Relaxed structures: Fm-3m Ag(111) on I41md NbP(101)

8 cells of Ag(111) on 3 of NbP(101), with [21-3] along [1-3-1]; the film is strained by +2.9% and +0.0% in the plane and −0.9% along its normal. The learned potential PET-MAD placed the film on the substrate, for up to three pairs of terminations. DFT then relaxed up to 6 Å on each side of the interface, with the rest of the substrate held and the rest of the film rigid, and the same atoms of each slab alone.

The interface (Ag40Nb24P24), relaxed in r2SCAN+rVV10:
88
Lattice="-5.0015 -5.9381 0 5.0015 -5.9381 0 0 0 38.4" pbc="T T F"
P -3.346 -4.17 7.621
P -0.012 -4.17 7.621
P 3.323 -4.17 7.621
Nb -3.331 -6.245 8.825
Nb 0.003 -6.245 8.825
Nb 3.337 -6.245 8.825
Nb 0 -9.576 9.47
Nb -1.667 -3.638 9.47
Nb 1.667 -3.638 9.47
P -1.666 -7.706 9.973
P 1.669 -7.706 9.973
P 0.001 -1.768 9.973
P -3.335 -4.957 10.857
P -0.001 -4.957 10.857
P 3.333 -4.957 10.857
Nb -3.333 -7.276 11.887
Nb 0.001 -7.276 11.887
Nb 3.336 -7.276 11.887
Nb 0.002 -10.465 12.699
Nb -1.665 -4.527 12.699
Nb 1.669 -4.527 12.699
P -1.667 -8.643 13.224
P 1.667 -8.643 13.224
P 0 -2.705 13.224
P -3.334 -5.908 14.024
P 0 -5.908 14.024
P 3.334 -5.908 14.024
Nb 0 -8.207 15.098
Nb -1.67 -2.264 15.097
Nb 1.671 -2.264 15.096
Nb 0 -11.418 15.898
Nb -1.676 -5.482 15.903
Nb 1.675 -5.483 15.903
P -1.656 -9.578 16.429
P 1.656 -9.577 16.432
P 0 -3.645 16.382
P -3.349 -6.852 17.244
P -0.002 -6.865 17.22
P 3.349 -6.851 17.245
Nb -1.659 -3.214 18.237
Nb 1.659 -3.215 18.231
Nb -0.002 -9.12 18.32
Nb -1.67 -6.459 19.023
Nb 1.664 -6.463 19.019
Nb 0.002 -0.428 19.048
P 0 -4.682 19.296
P -3.297 -4.603 19.523
P 3.292 -4.606 19.523
Ag -2.514 -8.666 21.182
Ag 2.428 -8.671 21.186
Ag -0.031 -7.335 21.352
Ag -0.028 -10.278 21.525
Ag -0.049 -1.597 21.552
Ag -2.636 -5.889 21.667
Ag 2.562 -5.872 21.666
Ag -0.05 -4.447 21.669
Ag -0.869 -8.828 23.768
Ag 1.651 -7.378 23.798
Ag -3.348 -4.323 23.832
Ag -3.347 -7.421 23.851
Ag -0.857 -5.926 23.868
Ag 4.237 -5.877 23.868
Ag 1.688 -4.37 23.855
Ag -0.882 -2.935 23.861
Ag 0.861 -8.854 26.138
Ag -1.64 -7.369 26.138
Ag 3.362 -7.369 26.138
Ag -4.14 -5.885 26.138
Ag 0.861 -5.885 26.138
Ag -1.64 -4.4 26.138
Ag 3.362 -4.4 26.138
Ag 0.861 -2.916 26.138
Ag 0.062 -10.338 28.451
Ag -2.439 -8.853 28.451
Ag 0.062 -7.368 28.451
Ag -2.439 -5.884 28.451
Ag 2.563 -5.884 28.451
Ag 0.062 -4.399 28.451
Ag -2.439 -2.915 28.451
Ag 0.062 -1.43 28.451
Ag -0.745 -8.852 30.779
Ag -3.246 -7.368 30.779
Ag 1.756 -7.368 30.779
Ag -0.745 -5.883 30.779
Ag 4.256 -5.883 30.779
Ag -3.246 -4.399 30.779
Ag 1.756 -4.399 30.779
Ag -0.745 -2.914 30.779

The strained slab of Fm-3m Ag(111) alone (Ag40), relaxed in r2SCAN+rVV10:
40
Lattice="-5.0015 -5.9381 0 5.0015 -5.9381 0 0 0 22.4" pbc="T T F"
Ag -0.056 -10.318 6.556
Ag -2.556 -8.834 6.559
Ag 2.442 -8.834 6.56
Ag -0.056 -7.347 6.559
Ag -2.559 -5.863 6.558
Ag 2.445 -5.862 6.556
Ag -0.057 -4.378 6.557
Ag -0.057 -1.413 6.557
Ag -0.856 -8.834 8.888
Ag -3.358 -7.35 8.887
Ag 1.645 -7.347 8.887
Ag -0.856 -5.865 8.886
Ag 4.147 -5.864 8.884
Ag -3.356 -4.379 8.888
Ag 1.644 -4.379 8.886
Ag -0.858 -2.895 8.887
Ag 0.847 -8.833 11.204
Ag -1.654 -7.349 11.204
Ag 3.348 -7.349 11.204
Ag -4.154 -5.864 11.204
Ag 0.847 -5.864 11.204
Ag -1.654 -4.38 11.204
Ag 3.348 -4.38 11.204
Ag 0.847 -2.895 11.204
Ag 0.048 -10.317 13.516
Ag -2.453 -8.832 13.516
Ag 2.549 -8.832 13.516
Ag 0.048 -7.348 13.516
Ag -2.453 -5.863 13.516
Ag 2.549 -5.863 13.516
Ag 0.048 -4.379 13.516
Ag 0.048 -1.41 13.516
Ag -0.759 -8.832 15.844
Ag -3.26 -7.347 15.844
Ag 1.742 -7.347 15.844
Ag -0.759 -5.863 15.844
Ag 4.242 -5.863 15.844
Ag -3.26 -4.378 15.844
Ag 1.742 -4.378 15.844
Ag -0.759 -2.894 15.844

The interface (Ag40Nb24P24), relaxed in r2SCAN+rVV10:
88
Lattice="-5.0015 -5.9381 0 5.0015 -5.9381 0 0 0 35.84" pbc="T T F"
Nb -3.335 -6.092 6.595
Nb 0 -6.092 6.595
Nb 3.334 -6.092 6.595
Nb 0.003 -9.603 7.284
Nb -1.664 -3.665 7.284
Nb 1.67 -3.665 7.284
P -1.666 -7.694 7.55
P 1.668 -7.694 7.55
P 0.001 -1.756 7.55
P -3.333 -4.901 8.642
P 0.001 -4.901 8.642
P 3.335 -4.901 8.642
Nb -3.333 -7.252 9.545
Nb 0.001 -7.252 9.545
Nb 3.336 -7.252 9.545
Nb 0.002 -10.429 10.443
Nb -1.665 -4.49 10.443
Nb 1.669 -4.49 10.443
P -1.668 -8.581 10.919
P 1.667 -8.581 10.919
P 0 -2.643 10.919
P -3.334 -5.908 11.73
P 0 -5.908 11.73
P 3.334 -5.908 11.73
Nb 0 -8.206 12.795
Nb -1.667 -2.268 12.795
Nb 1.667 -2.268 12.795
Nb 0 -11.424 13.609
Nb -1.664 -5.481 13.61
Nb 1.664 -5.485 13.61
P -1.664 -9.591 14.119
P 1.66 -9.591 14.111
P 0.005 -3.649 14.107
P -3.321 -6.85 14.937
P 3.324 -6.861 14.926
P -0.005 -6.845 14.951
Nb 0.002 -9.14 16.004
Nb -1.668 -3.229 15.971
Nb 1.666 -3.207 15.983
Nb 1.677 -6.387 16.825
Nb -0.008 -0.431 16.774
Nb -1.675 -6.399 16.853
P 3.325 -4.534 17.335
P -3.33 -4.553 17.372
P 0.004 -4.555 17.362
P 3.377 -7.837 17.974
P 1.578 -1.878 18.043
P 0.016 -7.811 18.078
Ag -2.125 -4.544 19.734
Ag 0.409 -5.905 19.809
Ag -4.583 -6.118 19.915
Ag 2.945 -4.625 19.86
Ag -1.939 -7.506 19.981
Ag 0.402 -3.091 19.966
Ag 0.411 -9.179 20.068
Ag 2.798 -7.512 20.224
Ag -2.88 -6.04 22.23
Ag -0.434 -4.571 22.212
Ag 2.134 -3.068 22.244
Ag -0.42 -10.57 22.281
Ag 2.094 -9.087 22.335
Ag -0.349 -7.513 22.274
Ag 2.057 -5.957 22.298
Ag -0.377 -1.602 22.321
Ag -1.214 -9.018 24.577
Ag 1.287 -7.533 24.577
Ag -1.214 -6.049 24.577
Ag 3.787 -6.049 24.577
Ag -3.715 -4.564 24.577
Ag 1.287 -4.564 24.577
Ag -1.214 -3.08 24.577
Ag 1.287 -1.595 24.577
Ag 0.487 -9.017 26.889
Ag -2.013 -7.532 26.889
Ag 2.988 -7.532 26.889
Ag -4.514 -6.048 26.889
Ag 0.488 -6.048 26.889
Ag -2.013 -4.563 26.889
Ag 2.988 -4.563 26.889
Ag 0.487 -3.079 26.889
Ag -0.319 -10.501 29.217
Ag 2.181 -9.017 29.217
Ag -0.319 -7.532 29.217
Ag -2.82 -6.047 29.217
Ag 2.181 -6.047 29.217
Ag -0.319 -4.563 29.217
Ag 2.181 -3.078 29.217
Ag -0.319 -1.594 29.217
